Relaxed structures: P-6m2 NbN(10-10) on Fm-3m Au(100)

1 cell of NbN(10-10) on 1 of Au(100), with [1-210] along [011]; the film is strained by +1.2% and −1.4% in the plane and +0.1% along its normal. The learned potential PET-MAD placed the film on the substrate, for up to three pairs of terminations. DFT then relaxed up to 6 Å on each side of the interface, with the rest of the substrate held and the rest of the film rigid, and the same atoms of each slab alone.

The interface (6 Au, 5 N and 5 Nb atoms), relaxed in r2SCAN+rVV10:
16
Lattice="2.9074 0 0 0 2.9074 0 0 0 38.4" pbc="T T F"
Au 1.456 1.448 7.531
Au 0.001 2.9 9.568
Au 1.46 1.457 11.636
Au 0.013 2.906 13.686
Au 1.471 1.447 15.748
Au 0.023 2.899 17.784
N 0.023 2.884 20.012
Nb 1.477 1.43 20.635
N 1.477 2.883 22.354
Nb 0.023 1.429 23.207
N 0.024 2.882 24.909
Nb 1.474 1.429 25.763
N 1.472 2.882 27.465
Nb 0.018 1.429 28.329
N 0.018 2.884 30.01
Nb 1.473 1.434 30.863

The strained slab of P-6m2 NbN(10-10) alone (5 N and 5 Nb atoms), relaxed in r2SCAN+rVV10:
10
Lattice="2.9074 0 0 0 2.9074 0 0 0 24" pbc="T T F"
N 0.028 2.88 6.553
Nb 1.482 1.427 7.161
N 1.481 2.879 8.928
Nb 0.028 1.426 9.777
N 0.029 2.879 11.494
Nb 1.479 1.426 12.348
N 1.476 2.879 14.05
Nb 0.022 1.426 14.914
N 0.022 2.88 16.595
Nb 1.477 1.431 17.448
